Relaxed structures: P212121 KAs(010) on I41/amd HfSiO4(100)

1 cell of KAs(010) on 2 of HfSiO4(100), with [100] along [010]; the film is strained by +3.2% and +2.4% in the plane and −1.9% along its normal. The learned potential PET-MAD placed the film on the substrate, for up to three pairs of terminations. DFT then relaxed up to 6 Å on each side of the interface, with the rest of the substrate held and the rest of the film rigid, and the same atoms of each slab alone.

The interface (28 As, 24 Hf, 28 K, 96 O and 24 Si atoms), relaxed in r2SCAN+rVV10:
200
Lattice="0 6.557 0 -11.925 0 0 0 0 57.6" pbc="T T F"
O -6.214 0.001 6.711
O -0.252 0.001 6.711
O -7.203 3.277 6.711
O -1.241 3.277 6.711
O -8.563 1.182 7.764
O -2.6 1.182 7.764
O -10.816 2.094 7.762
O -4.853 2.094 7.762
Si -5.999 3.277 7.767
Si -0.037 3.277 7.767
O -10.817 4.462 7.761
O -4.854 4.462 7.761
O -8.564 5.371 7.762
O -2.601 5.371 7.762
Si -7.418 6.555 7.768
Si -1.455 6.555 7.768
Hf -8.875 3.277 7.945
Hf -2.912 3.277 7.945
Hf -10.506 6.556 7.944
Hf -4.543 6.556 7.944
O -6.978 3.279 9.117
O -1.015 3.279 9.117
O -6.438 6.555 9.116
O -0.475 6.555 9.116
O -9.338 3.279 9.963
O -3.375 3.279 9.963
O -10.043 6.555 9.964
O -4.08 6.555 9.964
Hf -5.984 0 11.168
Hf -0.022 0 11.168
O -7.882 1.214 11.179
O -1.919 1.214 11.179
O -11.498 2.063 11.18
O -5.535 2.063 11.18
Si -10.425 3.277 11.177
Hf -7.432 3.279 11.168
Si -4.463 3.277 11.177
Hf -1.469 3.279 11.168
O -11.497 4.492 11.18
O -5.534 4.492 11.18
O -7.881 5.342 11.179
O -1.919 5.342 11.179
Si -8.953 6.556 11.176
Si -2.991 6.556 11.176
O -10.021 0 12.391
O -4.058 0 12.391
O -9.358 3.279 12.391
O -3.395 3.279 12.391
O -6.376 0 13.243
O -0.414 0 13.243
O -7.039 3.279 13.243
O -1.077 3.279 13.243
Hf -10.434 0 14.456
Si -7.453 0 14.456
Hf -4.472 0 14.456
Si -1.491 0 14.456
O -8.53 1.213 14.456
O -2.567 1.213 14.456
O -10.848 2.065 14.456
O -4.886 2.065 14.456
Hf -8.944 3.279 14.456
Si -5.963 3.279 14.456
Hf -2.981 3.279 14.456
Si 0 3.279 14.456
O -10.848 4.492 14.456
O -4.886 4.492 14.456
O -8.53 5.344 14.456
O -2.567 5.344 14.456
O -6.376 0 15.67
O -0.414 0 15.67
O -7.039 3.279 15.67
O -1.077 3.279 15.67
O -10.021 0 16.521
O -4.058 0 16.521
O -9.358 3.279 16.521
O -3.395 3.279 16.521
Si -8.944 0 17.735
Hf -5.963 0 17.735
Si -2.981 0 17.735
Hf 0 0 17.735
O -7.867 1.213 17.735
O -1.904 1.213 17.735
O -11.511 2.065 17.735
O -5.549 2.065 17.735
Si -10.434 3.279 17.735
Hf -7.453 3.279 17.735
Si -4.472 3.279 17.735
Hf -1.491 3.279 17.735
O -11.511 4.492 17.735
O -5.549 4.492 17.735
O -7.867 5.344 17.735
O -1.904 5.344 17.735
O -10.021 0 18.948
O -4.058 0 18.948
O -9.358 3.279 18.948
O -3.395 3.279 18.948
O -6.376 0 19.8
O -0.414 0 19.8
O -7.039 3.279 19.8
O -1.077 3.279 19.8
Si -7.432 0.001 21.037
O -8.516 1.212 21.012
O -2.558 1.216 21.013
O -10.861 2.059 21.016
O -4.901 2.065 21.012
Si -11.923 3.279 21
Hf -8.943 3.277 21.034
Si -5.986 3.276 21.039
Hf -3.011 3.277 20.996
O -10.857 4.495 21.009
O -4.906 4.491 21.021
O -8.51 5.342 21.017
O -2.563 5.337 21.008
Hf -10.41 6.555 20.989
Hf -4.474 6.556 21.033
Si -1.497 6.553 20.997
O -1.097 3.285 22.208
O -0.403 6.543 22.207
O -6.363 0.013 22.267
O -7.052 3.263 22.27
O -9.983 -0.001 23.035
O -9.419 3.281 23.074
O -3.441 3.261 23.054
O -3.998 6.556 23.077
Hf -1.538 3.276 24.197
Hf -11.889 6.539 24.194
Si -8.99 6.523 24.34
Si -2.992 0.013 24.375
O -1.844 1.185 24.384
O -11.581 2.073 24.363
Si -10.432 3.243 24.364
Hf -7.517 3.282 24.384
Si -4.432 3.294 24.371
O -11.562 4.442 24.396
O -5.532 4.498 24.376
O -7.885 5.328 24.365
O -1.862 5.372 24.389
Hf -5.89 6.551 24.377
O -7.851 1.153 24.454
O -5.572 2.112 24.471
O -10.192 6.536 25.429
O -4.114 0.095 25.5
O -9.316 3.136 25.493
O -3.227 3.283 25.453
K -8.614 1.016 27.162
K -4.553 2.351 27.475
As -7.568 4.14 27.595
As -5.832 5.859 27.809
As -7.883 2.639 29.627
K -11.473 2.352 29.65
As -6.138 0.853 29.799
K -8.912 5.769 30.026
As -0.16 5.534 30.699
K -5.352 4.253 30.881
K -3.006 0.568 31.093
As -1.858 3.822 31.419
As -11.201 0.525 32.438
K -7.531 1.058 32.848
K -10.02 3.763 32.773
As -0.977 2.272 33.129
As -6.947 4.377 33.968
K -1.554 5.572 34.242
K -4.011 2.811 34.501
As -5.233 6.088 34.676
As -7.84 2.793 35.666
K -9.067 6.088 35.845
K -11.505 2.309 36.096
As -6.132 1.097 36.385
As -0.161 5.553 37.218
K -5.563 4.348 37.498
K -3.107 0.556 37.751
As -1.875 3.835 37.927
As -11.183 0.58 38.922
K -9.976 3.838 39.097
K -7.531 1.058 39.353
As -0.977 2.272 39.635
As -6.947 4.377 40.473
K -1.554 5.572 40.747
K -4.011 2.811 41.006
As -5.233 6.088 41.182
As -7.84 2.793 42.172
K -9.067 6.088 42.35
K -11.505 2.309 42.601
As -6.132 1.097 42.89
As -0.161 5.553 43.723
K -5.563 4.348 44.003
K -3.107 0.556 44.256
As -1.89 3.849 44.439
As -11.257 0.573 45.466
K -7.589 1.159 45.749
K -10.1 3.815 45.772
As -1.043 2.301 46.196
As -7.012 4.554 46.87
K -1.652 5.654 47.233
K -4.215 2.804 47.321
As -5.293 6.195 47.66
As -7.908 2.941 48.509
K -9.126 6.38 48.691
As -6.234 1.263 49.357
K -5.939 4.599 50.417

The strained slab of P212121 KAs(010) alone (28 As and 28 K atoms), relaxed in r2SCAN+rVV10:
56
Lattice="0 6.557 0 -11.925 0 0 0 0 38.4" pbc="T T F"
K -7.247 1.15 7.233
As -6.956 4.371 8.265
K -4.042 2.958 8.972
As -5.268 6.051 9.097
As -7.884 2.742 9.975
K -8.95 5.9 10.335
K -11.429 2.245 10.435
As -6.163 1.096 10.762
As -0.186 5.426 11.449
K -3.066 0.391 11.815
K -5.614 4.298 11.883
As -1.918 3.695 12.129
As -11.302 0.422 13.221
K -10.137 3.702 13.507
K -7.678 0.918 13.617
As -1.123 2.133 13.899
As -7.094 4.237 14.738
K -1.701 5.433 15.012
K -4.158 2.672 15.27
As -5.38 5.948 15.446
As -7.987 2.653 16.436
K -9.213 5.948 16.614
K -11.651 2.169 16.865
As -6.279 0.957 17.155
As -0.307 5.414 17.988
K -5.709 4.209 18.268
K -3.253 0.416 18.521
As -2.022 3.696 18.697
As -11.33 0.441 19.691
K -10.123 3.699 19.866
K -7.678 0.918 20.123
As -1.123 2.133 20.404
As -7.094 4.237 21.243
K -1.701 5.433 21.517
K -4.158 2.672 21.775
As -5.38 5.948 21.951
As -7.987 2.653 22.941
K -9.213 5.948 23.119
K -11.651 2.169 23.37
As -6.279 0.957 23.66
As -0.307 5.414 24.493
K -5.709 4.209 24.773
K -3.253 0.416 25.026
As -2.036 3.71 25.209
As -11.403 0.433 26.235
K -7.736 1.019 26.518
K -10.246 3.676 26.541
As -1.189 2.162 26.965
As -7.158 4.414 27.639
K -1.798 5.515 28.002
K -4.361 2.664 28.091
As -5.44 6.055 28.429
As -8.055 2.801 29.279
K -9.273 6.241 29.46
As -6.38 1.123 30.127
K -6.085 4.459 31.186
